Relaxed point defects in Li2HgSiO4 (Pmn21)

Each is one defect in a periodic cell, named by the atoms that it adds and removes. Nearby atoms may have rearranged, and its site needn't be the most stable one. Unless it was free, the lattice is the bulk crystal's, which may come from another functional.

O in place of one Li atom (Hg8Li15O33Si8, charge -3), loosely relaxed in r2SCAN:
64
Lattice="6.5602 5.3109 -5.126 6.5602 -5.3109 -5.126 -6.5602 5.3109 -5.126" pbc="T T T"
O 6.602 4.16 -13.837
Li 4.827 3.724 -12.987
Li 8.26 3.644 -12.949
O 9.903 1.39 -11.287
O 7.64 3.254 -11.229
O 3.236 6.715 -11.233
O 5.247 3.513 -11.056
O 3.414 1.232 -10.97
O 1.284 8.947 -11.044
O 1.361 3.707 -10.814
O 6.553 0.687 -10.565
Li 8.289 1.669 -10.356
Si 6.649 4.272 -10.37
Li 1.702 1.848 -10.334
Li 5.024 1.826 -10.268
Hg 3.459 4.409 -10.349
Li 1.621 7.138 -10.346
Si 0.053 4.442 -10.189
O 6.26 4.024 -8.741
O 6.632 -1.062 -8.583
O 0.023 4.319 -8.571
O 4.633 1.791 -8.452
O 2.055 7.172 -8.489
O -1.955 1.87 -8.385
O 8.586 1.905 -8.434
O 2.046 1.816 -8.325
O -2.015 7.142 -8.297
O 3.33 -0.587 -8.111
O 3.257 4.829 -8.101
O 9.831 -0.474 -7.963
Li 8.269 3.799 -7.954
Hg 0.041 1.045 -7.837
Si 3.382 1.016 -7.772
Li 5.028 -1.708 -7.748
Si 9.854 1.113 -7.718
Hg 6.62 1.273 -7.717
Li -1.545 3.675 -7.663
Li 1.7 3.756 -7.708
O -3.112 4.768 -7.749
Si 3.321 6.426 -7.738
Li 8.273 -1.569 -7.649
Li 4.737 3.623 -7.649
Hg 0.057 6.702 -7.63
Si -3.198 6.362 -7.46
O 3.595 1.163 -6.182
O 5.357 -1.711 -5.762
O 5.252 3.629 -5.842
O 1.383 3.815 -5.81
O -0.392 0.517 -5.72
O -1.207 3.579 -5.718
O 6.605 -4.639 -5.479
O 6.564 0.72 -5.474
Li 4.923 -3.632 -5.195
Hg 3.415 -1.137 -5.206
Li -1.684 1.786 -5.217
Hg -3.279 4.22 -5.245
Si 6.527 4.345 -5.212
Hg 1.686 1.855 -5.112
Li 4.936 1.915 -5.122
Si 0.051 4.415 -5.079
O 1.646 -0.275 -4.582
O -1.906 1.812 -3.302
Hg -0.03 0.766 -2.662
O 1.974 1.839 -2.744

O in place of one Li atom (Hg8Li15O33Si8, charge -2, atomic moments summing to 0.9 μB), loosely relaxed in r2SCAN:
64
Lattice="6.5602 5.3109 -5.126 6.5602 -5.3109 -5.126 -6.5602 5.3109 -5.126" pbc="T T T"
O 6.61 4.168 -13.803
Li 4.849 3.709 -12.99
Li 8.252 3.642 -12.943
O 9.889 1.385 -11.281
O 3.229 6.733 -11.214
O 7.655 3.312 -11.13
O 3.4 1.22 -11.018
O 5.31 3.52 -11.041
O 1.29 8.95 -11.014
O 1.386 3.669 -10.844
O 6.554 0.722 -10.603
Hg 3.46 4.455 -10.383
Li 8.294 1.629 -10.331
Li 1.712 1.829 -10.315
Li 5.004 1.822 -10.279
Si 6.607 4.345 -10.304
Li 1.611 7.14 -10.331
Si 0.08 4.402 -10.217
O 6.298 4.083 -8.684
O 6.638 -1.043 -8.613
O 0.033 4.264 -8.597
O 2.011 7.163 -8.452
O 4.631 1.797 -8.449
O -1.963 1.855 -8.375
O 8.578 1.883 -8.423
O 2.046 1.807 -8.306
O -2.01 7.133 -8.309
O 3.33 -0.591 -8.1
O 3.277 4.835 -8.132
O 9.842 -0.489 -7.902
Li 8.241 3.767 -7.903
Li 5.027 -1.686 -7.768
Si 3.386 1.01 -7.762
Hg 0.031 1.067 -7.835
Li 8.274 -1.588 -7.676
Si 9.848 1.108 -7.695
Hg 6.611 1.255 -7.707
Li -1.553 3.658 -7.674
Li 1.726 3.743 -7.734
Si 3.307 6.427 -7.733
Hg 0.033 6.554 -7.712
Li 4.75 3.632 -7.626
Si -3.205 6.341 -7.505
O 3.596 1.145 -6.165
O 5.382 -1.749 -5.785
O 5.256 3.631 -5.814
O 1.384 3.859 -5.841
O -0.415 0.575 -5.661
O -1.214 3.617 -5.741
O 6.611 -4.638 -5.452
O 6.577 0.687 -5.474
Li 4.909 -3.654 -5.181
Hg 3.481 -1.13 -5.196
Li -1.707 1.844 -5.201
Hg -3.279 4.23 -5.242
Si 6.532 4.343 -5.182
Hg 1.692 1.893 -5.149
Li 4.952 1.91 -5.126
Si 0.048 4.447 -5.106
O 1.662 -0.294 -4.714
O -1.94 1.844 -3.303
O 1.964 1.799 -2.828
O 3.431 -0.561 -2.697
Hg -0.087 0.843 -2.593

O in place of one Hg atom (Hg7Li16O33Si8, charge -2), loosely relaxed in r2SCAN:
64
Lattice="6.5602 5.3109 -5.126 6.5602 -5.3109 -5.126 -6.5602 5.3109 -5.126" pbc="T T T"
O 6.567 4.132 -13.759
Li 4.858 3.601 -12.945
Li 8.193 3.563 -12.854
Si 3.299 6.341 -12.751
O 9.877 1.356 -11.274
O 3.282 1.136 -11.187
O 3.3 6.687 -11.147
O 1.303 3.535 -10.931
O 5.275 3.521 -10.926
O 7.851 3.504 -10.904
O 1.342 8.913 -10.904
O 6.551 0.632 -10.612
Hg 3.29 4.384 -10.365
Li 8.289 1.567 -10.291
Li 1.662 1.718 -10.31
Li 4.901 1.715 -10.294
Si 0.021 4.298 -10.261
Li 1.611 7.079 -10.299
Si 6.558 4.274 -10.246
O 6.429 -1.148 -8.571
O 0.034 4.141 -8.633
O 6.55 4.128 -8.62
O 1.99 1.73 -8.363
O 4.558 1.736 -8.35
O 1.971 7.08 -8.409
O -1.971 1.772 -8.339
O 8.557 1.753 -8.337
O -1.994 7.037 -8.345
O 3.278 4.75 -8.102
Li 8.301 -1.676 -7.974
O 3.253 -0.644 -8.034
O 9.878 -0.575 -7.763
Li 1.735 3.603 -7.816
Li 4.875 -1.751 -7.7
Hg 0.005 0.997 -7.744
Si 3.274 0.957 -7.683
Hg 6.554 1.076 -7.713
Li -1.588 3.59 -7.704
Li 8.199 3.585 -7.714
Si -3.283 6.271 -7.678
Hg 0.006 6.362 -7.729
Si 3.285 6.352 -7.713
Li 4.847 3.609 -7.634
O 3.276 1.085 -6.063
O 1.165 3.363 -5.989
O 5.284 -1.787 -5.774
O 5.318 3.51 -5.827
O -1.233 3.603 -5.763
O 6.568 -4.705 -5.461
O 0.02 0.573 -5.479
O 6.562 0.599 -5.472
Li 4.884 -3.678 -5.158
Hg 3.282 -1.158 -5.179
Li -1.566 1.772 -5.178
Li 4.83 1.83 -5.17
Hg -3.215 4.168 -5.183
Li 1.739 1.721 -5.136
Si 6.532 4.286 -5.148
Si 0.111 4.352 -5.058
O 1.931 4.2 -4.938
O -1.974 1.765 -3.308
O 1.961 1.683 -3.211
O 3.3 -0.645 -2.914
Hg -0.043 1.039 -2.566

O in place of one Hg atom (Hg7Li16O33Si8, charge -4), loosely relaxed in r2SCAN:
64
Lattice="6.5602 5.3109 -5.126 6.5602 -5.3109 -5.126 -6.5602 5.3109 -5.126" pbc="T T T"
O 6.478 4.108 -13.819
Li 4.577 3.659 -13.228
Li 8.126 3.574 -12.885
Si 3.29 6.507 -12.624
O 3.292 4.897 -12.433
O 9.851 1.288 -11.258
O 3.289 1.083 -11.208
O 3.277 7.052 -11.103
O 1.305 3.375 -10.957
O 7.864 3.568 -10.971
O 5.267 3.357 -10.938
O 1.326 8.988 -10.921
O 6.663 0.609 -10.574
Li 1.65 1.65 -10.356
Li 4.927 1.633 -10.348
Li 8.299 1.629 -10.273
Si 6.493 4.207 -10.317
Hg 3.29 4.47 -10.288
Li 1.574 7.147 -10.284
O 6.639 -1.231 -8.7
O 0.023 4.074 -8.703
O 6.554 4.064 -8.693
O 2.011 1.69 -8.434
O 4.575 1.681 -8.423
O -1.967 6.915 -8.365
O 1.979 7.094 -8.396
O -1.974 1.768 -8.327
O 8.556 1.763 -8.337
Li 8.518 -1.671 -8.06
O 3.28 4.748 -8.137
O 3.282 -0.662 -7.996
Li 4.99 -1.747 -7.761
Li 1.68 3.57 -7.783
Li 4.892 3.561 -7.781
Hg -0.006 6.327 -7.75
Hg 0.05 1.026 -7.676
Si 3.287 0.956 -7.713
Hg 6.543 0.989 -7.705
Li -1.577 3.586 -7.726
Li 8.153 3.58 -7.724
Si 3.279 6.356 -7.704
O 3.278 1.147 -6.113
O 1.105 3.436 -6.07
O 5.417 3.51 -6.053
O 5.269 -1.747 -5.845
O -1.341 3.685 -5.794
O 6.797 0.501 -5.552
O -0.245 0.49 -5.539
O 6.495 -4.676 -5.434
Si 6.638 -1.094 -5.201
Hg 3.286 -1.009 -5.183
Li -1.578 1.839 -5.16
Si 0.073 4.287 -5.207
Si 6.488 4.312 -5.199
Li 4.843 -3.664 -5.144
Li 2.131 2.319 -5.053
Li 4.387 2.361 -5.076
Hg -3.291 4.204 -5.121
O 3.245 3.532 -4.298
O -1.985 1.781 -3.278
O 1.946 1.573 -3.221
O 3.291 -0.718 -2.918
Si 3.28 0.896 -2.568
Hg -0.021 0.992 -2.615

O in place of one Hg atom (Hg7Li16O33Si8, charge -1, atomic moments summing to 0.9 μB), loosely relaxed in r2SCAN:
64
Lattice="6.5602 5.3109 -5.126 6.5602 -5.3109 -5.126 -6.5602 5.3109 -5.126" pbc="T T T"
O 6.57 4.094 -13.778
Li 4.843 3.606 -12.954
Li 8.207 3.574 -12.859
Si 3.271 6.308 -12.77
O 9.846 1.264 -11.253
O 3.275 1.122 -11.175
O 3.3 6.641 -11.162
O 5.281 3.549 -10.953
O 1.299 3.509 -10.899
O 7.857 3.516 -10.918
O 1.33 8.867 -10.936
O 6.513 0.652 -10.617
Hg 3.294 4.368 -10.368
Li 8.26 1.583 -10.275
Li 1.647 1.696 -10.283
Li 4.887 1.761 -10.298
Si 6.565 4.291 -10.262
Li 1.629 7.052 -10.303
Si 0.019 4.278 -10.231
O 6.539 -1.129 -8.602
O 0.027 4.139 -8.6
O 6.544 4.13 -8.638
O -2.002 1.742 -8.361
O 4.541 1.749 -8.354
O 1.986 7.086 -8.402
O 1.965 1.721 -8.326
O 8.533 1.746 -8.335
O -2.008 7.044 -8.336
O 3.296 -0.643 -8.059
O 3.26 4.737 -8.117
Li 8.249 -1.699 -7.765
O 9.833 -0.608 -7.809
Hg -0.041 0.955 -7.773
Li 1.722 3.588 -7.82
Hg 0.005 6.434 -7.81
Li 4.932 -1.748 -7.693
Si 3.269 0.958 -7.68
Hg 6.532 1.186 -7.652
Li -1.624 3.567 -7.745
Li 8.202 3.586 -7.738
Si -3.295 6.276 -7.672
Si 3.285 6.332 -7.71
Li 4.828 3.621 -7.648
O 3.262 1.075 -6.06
O 5.312 3.48 -5.852
O 5.284 -1.803 -5.76
O -1.222 3.538 -5.812
O 1.337 3.643 -5.743
O 6.57 -4.739 -5.457
O 0.039 0.595 -5.486
O 6.571 0.576 -5.453
Li 4.876 -3.711 -5.166
Hg 3.287 -1.169 -5.178
Li -1.591 1.723 -5.171
Li 4.779 1.843 -5.156
Hg -3.267 4.2 -5.176
Si 6.527 4.247 -5.167
O 2.391 4.367 -5.192
Li 1.714 1.652 -5.126
Si -0.082 4.409 -5.062
O -1.971 1.764 -3.278
O 1.965 1.719 -3.211
O 3.285 -0.637 -2.91
Hg -0.031 0.994 -2.554

O in place of one Hg atom (Hg7Li16O33Si8, charge -3, atomic moments summing to 0.8 μB), loosely relaxed in r2SCAN:
64
Lattice="6.5602 5.3109 -5.126 6.5602 -5.3109 -5.126 -6.5602 5.3109 -5.126" pbc="T T T"
O 6.474 4.133 -13.823
Li 4.659 3.611 -13.127
Li 8.133 3.596 -12.891
Si 3.285 6.512 -12.656
O 3.287 4.9 -12.528
O 9.844 1.265 -11.259
O 3.284 1.049 -11.174
O 3.279 7.018 -11.115
O 1.304 3.428 -10.969
O 5.262 3.421 -10.96
O 7.856 3.566 -10.962
O 1.284 8.957 -10.938
O 6.608 0.648 -10.595
Li 1.661 1.684 -10.342
Li 4.906 1.678 -10.338
Li 8.273 1.661 -10.295
Si 6.502 4.246 -10.316
Hg 3.284 4.49 -10.328
Li 1.566 7.141 -10.293
O 6.649 -1.19 -8.701
O 0.029 4.107 -8.693
O 6.536 4.106 -8.687
O 2 1.702 -8.412
O 4.572 1.699 -8.405
O 8.544 1.774 -8.355
O 1.978 7.111 -8.398
O -1.972 1.777 -8.35
O -1.956 6.843 -8.317
O 3.28 4.767 -8.174
Li 8.458 -1.697 -7.988
O 3.282 -0.662 -8.039
Li 4.987 -1.718 -7.77
Li 1.697 3.586 -7.772
Li 4.867 3.585 -7.764
Si 3.283 0.948 -7.721
Hg 0.033 1.023 -7.705
Hg 6.543 1.011 -7.716
Li -1.572 3.581 -7.732
Li 8.137 3.577 -7.734
Si -3.277 6.146 -7.656
Hg 0.042 6.311 -7.742
Si 3.282 6.362 -7.713
O 3.279 1.099 -6.112
O 1.219 3.565 -6.014
O 5.316 3.593 -5.996
O 5.269 -1.747 -5.841
O -1.3 3.654 -5.808
O 6.527 -4.655 -5.471
O -0.17 0.54 -5.532
O 6.729 0.542 -5.538
Li 4.855 -3.648 -5.167
Hg 3.284 -1.052 -5.18
Si 6.621 -1.063 -5.195
Li -1.568 1.834 -5.166
Si 0.078 4.324 -5.21
Si 6.477 4.334 -5.206
Li 2.055 2.194 -5.095
Li 4.492 2.203 -5.092
Hg -3.291 4.15 -5.145
O 3.268 3.322 -4.24
O -1.973 1.797 -3.274
O 1.964 1.534 -3.191
O 3.282 -0.768 -2.898
Hg -0.034 1.003 -2.617

O in place of one Si atom (Hg8Li16O33Si7, charge -2), loosely relaxed in r2SCAN:
64
Lattice="6.5602 5.3109 -5.126 6.5602 -5.3109 -5.126 -6.5602 5.3109 -5.126" pbc="T T T"
O 6.555 4.102 -13.775
Li 8.176 3.587 -12.853
Li 4.9 3.579 -12.765
O 1.417 3.342 -11.351
O 3.291 1.135 -11.234
O 9.859 1.21 -11.205
O 3.311 6.477 -11.216
O 7.744 3.544 -10.96
O 1.367 9.052 -10.964
O 6.553 0.613 -10.826
O 5.144 3.64 -10.842
Li 8.104 1.709 -10.273
Li 1.631 1.784 -10.341
Li 4.934 1.794 -10.292
Si 6.472 4.349 -10.263
Li 1.827 7.27 -10.315
Hg 2.789 4.277 -10.185
O 6.599 -1.07 -8.709
O -0.151 3.825 -8.558
O 6.595 4.225 -8.641
O 2.038 1.706 -8.362
O 4.661 1.673 -8.353
O 8.523 1.696 -8.368
O -1.985 7.094 -8.356
O 2.11 7.163 -8.38
O -1.978 1.717 -8.338
O 9.888 -0.618 -8.119
O 3.335 4.76 -8.08
Hg 0.069 6.251 -8.069
Li 8.359 -1.799 -7.961
O 3.325 -0.648 -7.974
Hg 0.021 1.051 -7.778
Li 1.681 3.528 -7.777
Li 5.026 3.484 -7.813
Li 4.991 -1.725 -7.705
Si 3.368 0.989 -7.685
Si 9.823 0.978 -7.709
Li -1.787 3.497 -7.658
Li 8.152 3.497 -7.747
Si 3.359 6.369 -7.703
Hg 6.714 0.384 -7.111
O 3.3 1.165 -6.062
O 5.26 3.67 -5.874
O -1.296 3.531 -5.771
O 1.298 3.564 -5.849
O 5.146 -1.859 -5.526
O 0.006 0.639 -5.519
O 6.537 -4.662 -5.403
O 6.675 1.359 -5.304
Hg 3.122 -1.104 -5.159
Li -1.627 1.693 -5.172
Li 1.637 1.702 -5.24
Li 4.89 1.846 -5.178
Hg 3.286 4.325 -5.22
Si 0 4.37 -5.222
Li 4.915 -3.666 -5.07
Si 6.57 4.327 -5.139
Hg -3.224 4.408 -5.1
O 5.986 -0.954 -4.746
O 2.024 1.668 -3.368
O -1.869 1.792 -3.188
O 3.302 -0.641 -2.925
Si 3.307 0.971 -2.607
Hg 0.122 1.049 -2.493

O in place of one Si atom (Hg8Li16O33Si7, charge -4), loosely relaxed in r2SCAN:
64
Lattice="6.5602 5.3109 -5.126 6.5602 -5.3109 -5.126 -6.5602 5.3109 -5.126" pbc="T T T"
O 6.566 4.202 -13.716
Li 8.119 3.481 -12.86
Li 5.016 3.501 -12.801
O 3.339 1.29 -11.189
O 9.84 1.263 -11.216
O 3.289 6.558 -11.209
O 1.365 3.629 -11.017
O 7.795 3.599 -10.912
O 1.321 9.047 -10.912
O 5.264 3.647 -10.832
O 6.577 0.629 -10.704
Li 5.086 1.73 -10.27
Li 8.074 1.69 -10.302
Li 1.622 1.914 -10.292
Hg 3.196 4.181 -10.304
Li 1.766 7.261 -10.296
Si 6.55 4.406 -10.198
Si 0.016 9.725 -10.199
Hg 0.085 5.371 -8.987
O 6.653 -1.155 -8.801
O 6.604 4.262 -8.589
O 2.044 1.789 -8.357
O 8.546 1.755 -8.385
O -1.985 7.107 -8.399
O 2.039 7.094 -8.404
O 4.644 1.734 -8.338
O -1.973 1.753 -8.34
Li 4.857 -1.774 -8.233
O 3.253 -0.588 -8.032
O 9.897 -0.582 -8.008
O 3.307 4.687 -7.936
Li 8.297 -1.767 -7.773
Si 3.35 1.027 -7.687
Si 9.816 1.038 -7.689
Hg 0.04 1.221 -7.743
Li 8.158 3.539 -7.709
Li 5.004 3.551 -7.725
Si -3.206 6.342 -7.691
Si 3.271 6.318 -7.719
Li -1.768 3.531 -7.542
Li 1.822 3.532 -7.522
O 0.02 4.024 -7.48
Hg 6.6 0.259 -7.271
O 5.402 -2.146 -6.507
O 3.293 1.187 -6.068
O 5.264 3.762 -5.794
O -1.385 3.474 -5.567
O 1.447 3.453 -5.634
O 0.041 0.676 -5.481
O 6.582 1.314 -5.514
Si 0.043 4.34 -5.435
O 6.608 -4.591 -5.339
Li 4.951 -3.481 -5.164
O 5.206 -1.579 -5.164
Hg 3.171 -1.163 -5.202
Li -1.654 1.662 -5.181
Li 4.842 1.94 -5.164
Hg -3.279 4.514 -5.186
Li 1.704 1.694 -5.099
Hg 3.29 4.473 -5.11
O -1.957 1.616 -3.335
O 1.997 1.706 -3.213
O 3.305 -0.594 -2.791
Hg 0.01 1.227 -2.461

O in place of one Si atom (Hg8Li16O33Si7, charge -6), loosely relaxed in r2SCAN:
64
Lattice="6.5602 5.3109 -5.126 6.5602 -5.3109 -5.126 -6.5602 5.3109 -5.126" pbc="T T T"
O 6.559 4.084 -13.714
Li 4.878 3.631 -12.78
Li 8.233 3.619 -12.783
O 1.558 3.464 -11.376
O 9.858 1.127 -11.259
O 3.266 6.516 -11.303
O 3.31 1.404 -11.186
O 7.627 3.452 -10.996
O 1.346 8.997 -10.909
O 5.115 3.738 -10.841
Li 8.107 1.749 -10.28
Li 5.017 1.85 -10.289
Si 6.511 4.366 -10.278
O 0.083 6.599 -10.313
Li 1.781 7.227 -10.348
Li 1.456 1.998 -10.232
Hg 2.971 4.316 -10.185
Si 0.03 9.644 -10.199
O 6.593 -1.185 -8.803
O 0.387 3.246 -8.699
O 6.585 4.349 -8.651
O -0.658 4.254 -8.604
O 4.558 6.917 -8.635
O 2.172 1.661 -8.512
O -2.064 1.769 -8.424
O 4.784 1.759 -8.421
O 8.444 1.756 -8.416
O -2.051 7.175 -8.364
O 2.086 7.188 -8.366
O 9.865 -0.562 -8.18
Li 4.907 -1.806 -8.134
O 3.414 -0.567 -8.062
Li 8.255 -1.631 -8.018
O 3.283 4.698 -8.033
Hg 0.059 6.284 -7.98
Si 9.733 1.043 -7.798
Hg 0.028 1.129 -7.78
Si 3.49 1.077 -7.77
Li 5.135 3.493 -7.765
Li 8.122 3.565 -7.783
Si 3.331 6.334 -7.763
Li 1.892 3.385 -7.684
Li -1.999 3.522 -7.652
O 5.402 -2.405 -6.484
O 3.339 1.462 -6.196
Hg 6.215 -0.538 -5.986
O 1.263 3.521 -5.916
O -1.363 3.531 -5.823
O 5.295 3.692 -5.835
O -0.023 5.89 -5.69
O 0.057 0.65 -5.587
O 6.591 -4.678 -5.282
Li -1.652 1.679 -5.326
Li 1.691 1.684 -5.255
Si -0.031 4.31 -5.258
Hg 3.249 4.283 -5.258
Li 4.929 -3.563 -5.15
Hg 3.415 -1.119 -5.182
Li 4.899 1.89 -5.173
Hg -3.289 4.626 -5.183
O 2.004 1.761 -3.38
O 3.153 -0.521 -2.601
Si 3.251 1.097 -2.545
Hg 0.047 1.358 -2.441

O in place of one Si atom (Hg8Li16O33Si7, charge -1, atomic moments summing to 0.9 μB), loosely relaxed in r2SCAN:
64
Lattice="6.5602 5.3109 -5.126 6.5602 -5.3109 -5.126 -6.5602 5.3109 -5.126" pbc="T T T"
O 6.559 4.106 -13.752
Li 4.912 3.586 -12.81
Li 8.198 3.588 -12.836
O 3.293 1.15 -11.201
O 9.86 1.22 -11.206
O 1.455 3.285 -11.204
O 3.301 6.46 -11.2
O 5.208 3.62 -10.874
O 7.817 3.577 -10.928
O 1.346 9.006 -10.947
O 6.558 0.632 -10.832
Li 1.656 1.679 -10.271
Li 8.14 1.738 -10.287
Li 4.971 1.76 -10.291
Hg 3.083 4.24 -10.289
Si 6.525 4.353 -10.254
Li 1.763 7.199 -10.305
Si 0.005 9.63 -10.244
O 6.569 -1.043 -8.721
O -0.154 3.841 -8.679
O 6.582 4.206 -8.632
O 2.023 1.727 -8.357
O 4.646 1.702 -8.355
O 8.505 1.697 -8.357
O -2.019 7.105 -8.354
O 2.076 7.14 -8.379
O -1.997 1.704 -8.342
O 9.843 -0.635 -8.073
O 3.313 4.742 -8.063
Hg 0.032 6.295 -8.054
O 3.321 -0.63 -7.979
Li 8.243 -1.756 -7.91
Hg 0.01 1.041 -7.753
Li 4.988 3.521 -7.777
Li 1.713 3.557 -7.783
Li 4.97 -1.725 -7.749
Si 3.348 1.004 -7.691
Si 9.803 0.973 -7.698
Li -1.801 3.497 -7.699
Li 8.145 3.501 -7.739
Si 3.334 6.352 -7.706
Hg 6.608 0.574 -7.218
O 3.282 1.198 -6.065
O 1.289 3.575 -5.853
O -1.301 3.555 -5.814
O 5.24 3.684 -5.843
O 5.218 -1.885 -5.584
O 0.011 0.644 -5.498
O 6.555 -4.671 -5.391
O 6.589 1.274 -5.288
Li -1.627 1.713 -5.175
Li 1.622 1.741 -5.203
Li 4.851 1.889 -5.166
Hg 3.26 4.35 -5.199
Si -0.007 4.385 -5.237
Li 4.902 -3.693 -5.079
Hg 3.204 -0.959 -5.134
Hg -3.246 4.347 -5.114
O 6.335 -1.234 -4.951
O 1.982 1.706 -3.293
O -1.902 1.784 -3.211
O 3.28 -0.619 -2.905
Si 3.282 0.996 -2.573
Hg 0.053 1.002 -2.494

O in place of one Si atom (Hg8Li16O33Si7, charge -3, atomic moments summing to 0.9 μB), loosely relaxed in r2SCAN:
64
Lattice="6.5602 5.3109 -5.126 6.5602 -5.3109 -5.126 -6.5602 5.3109 -5.126" pbc="T T T"
O 6.548 4.197 -13.735
Li 8.095 3.479 -12.858
Li 4.975 3.508 -12.771
Si 3.268 6.321 -12.785
O 3.324 1.208 -11.205
O 9.875 1.288 -11.21
O 1.396 3.407 -11.236
O 3.276 6.508 -11.168
O 7.736 3.569 -10.94
O 1.33 9.066 -10.927
O 5.145 3.668 -10.812
O 6.572 0.655 -10.711
Li 5.048 1.747 -10.304
Li 8.076 1.709 -10.305
Li 1.658 1.793 -10.319
Li 1.758 7.284 -10.297
Hg 2.952 4.281 -10.184
Si 6.478 4.368 -10.224
Si 0.006 9.717 -10.218
Hg 0.059 5.449 -8.937
O 6.631 -1.118 -8.81
O 6.596 4.226 -8.609
O 8.566 1.748 -8.361
O 2.052 1.782 -8.37
O -1.967 7.088 -8.394
O 2.062 7.115 -8.414
O -1.956 1.73 -8.284
O 4.651 1.727 -8.342
Li 4.93 -1.725 -8.142
Li 8.288 -1.783 -7.953
O 3.278 -0.605 -7.995
O 9.89 -0.599 -8.006
O 3.336 4.734 -7.992
Li 5.01 3.54 -7.755
Si 3.357 1.018 -7.697
Hg 0.066 1.159 -7.722
Li 8.158 3.527 -7.718
Si -3.196 6.316 -7.707
Si 3.298 6.37 -7.711
Li -1.725 3.511 -7.558
Li 1.839 3.531 -7.495
O 0.055 4.062 -7.467
Hg 6.633 0.403 -7.368
O 5.637 -1.951 -6.317
O 3.293 1.202 -6.073
O 5.262 3.749 -5.827
O -1.363 3.459 -5.593
O 1.466 3.482 -5.612
O 0.019 0.653 -5.476
O 6.588 1.318 -5.511
Si 0.046 4.363 -5.455
O 6.573 -4.596 -5.369
Li 4.845 1.957 -5.169
Hg -3.251 4.432 -5.161
Li 4.941 -3.539 -5.079
O 5.125 -1.645 -5.065
Hg 3.049 -0.963 -5.146
Li -1.648 1.662 -5.147
Li 1.667 1.705 -5.129
Hg 3.324 4.491 -5.105
O -1.91 1.709 -3.251
O 2.014 1.651 -3.27
O 3.338 -0.625 -2.86
Hg 0.059 1.125 -2.494

O in place of one Si atom (Hg8Li16O33Si7, charge +1, atomic moments summing to 0.8 μB), loosely relaxed in r2SCAN:
64
Lattice="6.5602 5.3109 -5.126 6.5602 -5.3109 -5.126 -6.5602 5.3109 -5.126" pbc="T T T"
O 6.556 4.094 -13.729
Li 4.877 3.606 -12.827
Li 8.235 3.61 -12.847
Si 3.3 6.291 -12.809
O 3.244 1.125 -11.166
O 9.904 1.233 -11.188
O 1.614 3.186 -11.171
O 3.31 6.427 -11.183
O 7.849 3.546 -10.925
O 5.253 3.552 -10.9
O 1.292 8.794 -10.886
O 6.56 0.653 -10.649
Li 4.887 1.734 -10.312
Li 8.237 1.741 -10.306
Li 1.726 6.996 -10.279
Li 1.612 1.561 -10.223
Hg 3.23 4.237 -10.231
Si 6.548 4.301 -10.241
Si -0.011 9.557 -10.231
O -0.111 4.248 -8.77
O 6.581 -1.129 -8.692
O 6.577 4.13 -8.616
O 2.014 7.08 -8.36
O 1.964 1.749 -8.343
O -1.976 1.765 -8.341
O 4.561 1.763 -8.331
O 8.551 1.754 -8.324
O -2.005 7.07 -8.309
O 9.86 -0.606 -8.096
O 3.3 -0.613 -8.026
O 3.341 4.746 -8.036
Li 8.236 -1.72 -7.902
Hg 6.557 1.115 -7.88
Li 4.985 -1.656 -7.773
Li 1.703 3.595 -7.786
Hg -0.014 0.973 -7.693
Si 3.262 0.992 -7.678
Li -1.734 3.576 -7.747
Li 4.941 3.594 -7.714
Li 8.191 3.579 -7.692
Si -3.301 6.294 -7.664
Si 3.329 6.358 -7.684
Hg 0.009 6.564 -7.736
O 3.233 1.169 -6.057
O 1.295 3.602 -5.879
O 5.262 3.476 -5.774
O -1.287 3.574 -5.85
O 5.297 -1.61 -5.668
O 6.532 -4.77 -5.463
O 0.005 0.602 -5.457
O 6.406 0.517 -5.404
Li -1.615 1.723 -5.168
Li 1.601 1.759 -5.191
Hg -3.274 4.219 -5.159
Hg 3.286 4.313 -5.216
Si 0.003 4.353 -5.192
Li 4.982 -3.595 -5.104
Hg 3.183 -0.949 -5.098
O 6.452 -0.896 -5.073
Li 4.771 1.731 -5.109
O 1.991 1.717 -3.275
O -1.945 1.824 -3.217
O 3.258 -0.628 -2.883
Hg 0.022 1.021 -2.585

Li in place of one O atom (Hg8Li17O31Si8, charge +1), loosely relaxed in r2SCAN:
64
Lattice="6.5602 5.3109 -5.126 6.5602 -5.3109 -5.126 -6.5602 5.3109 -5.126" pbc="T T T"
O 6.507 3.973 -13.793
Li 4.809 3.514 -12.91
Li 8.198 3.568 -12.838
O 9.861 1.167 -11.253
O 3.323 6.867 -11.197
O 3.277 1.004 -11.073
O 5.335 3.497 -10.97
O 1.086 8.764 -11.013
O 7.916 3.551 -10.895
O 1.427 3.574 -10.707
O 6.593 0.716 -10.514
Hg 3.516 4.645 -10.482
Li 1.604 1.625 -10.263
Li 8.265 1.732 -10.301
Li 1.553 7.048 -10.282
Li 4.868 1.737 -10.225
Si 0.039 4.306 -10.208
Si 6.593 4.265 -10.247
Li 1.984 3.582 -8.743
O 0.06 4.142 -8.566
O 6.516 4.144 -8.625
O 6.615 -1.089 -8.497
O -1.978 1.836 -8.396
O 8.509 1.803 -8.38
O 1.974 7.102 -8.388
O 4.47 1.803 -8.292
O -2.022 6.976 -8.263
O 1.842 1.777 -8.163
O 3.331 4.786 -8.215
O 3.236 -0.601 -8.109
O 9.864 -0.486 -7.799
Hg -0.2 0.66 -7.764
Li 4.931 -1.665 -7.696
Si 9.83 1.146 -7.683
Hg 6.503 1.207 -7.661
Li -1.656 3.626 -7.695
Li 4.839 3.632 -7.704
Li 8.14 3.597 -7.747
Hg 0.01 6.419 -7.697
Si 3.295 6.367 -7.74
Li 8.271 -1.7 -7.594
Si 3.202 0.985 -7.638
Si -3.302 6.214 -7.58
Li 0.615 3.041 -7.131
O 3.25 1.026 -6.007
O -0.76 3.494 -5.86
O 5.353 -1.82 -5.768
O 4.983 3.606 -5.728
O 0.029 0.573 -5.494
O 6.522 -4.768 -5.427
O 6.531 0.594 -5.441
Hg 2.673 4.091 -5.41
Li 4.901 -3.66 -5.183
Li -1.48 1.844 -5.152
Hg -3.419 4.126 -5.165
Si 6.386 4.23 -5.169
Hg 3.368 -1.181 -5.129
Li 4.819 1.724 -5.105
Li 1.726 1.42 -4.962
Si 0.168 4.47 -4.955
O -1.979 1.859 -3.273
O 1.956 1.699 -3.072
O 3.251 -0.692 -2.845
Hg -0.079 1.032 -2.543
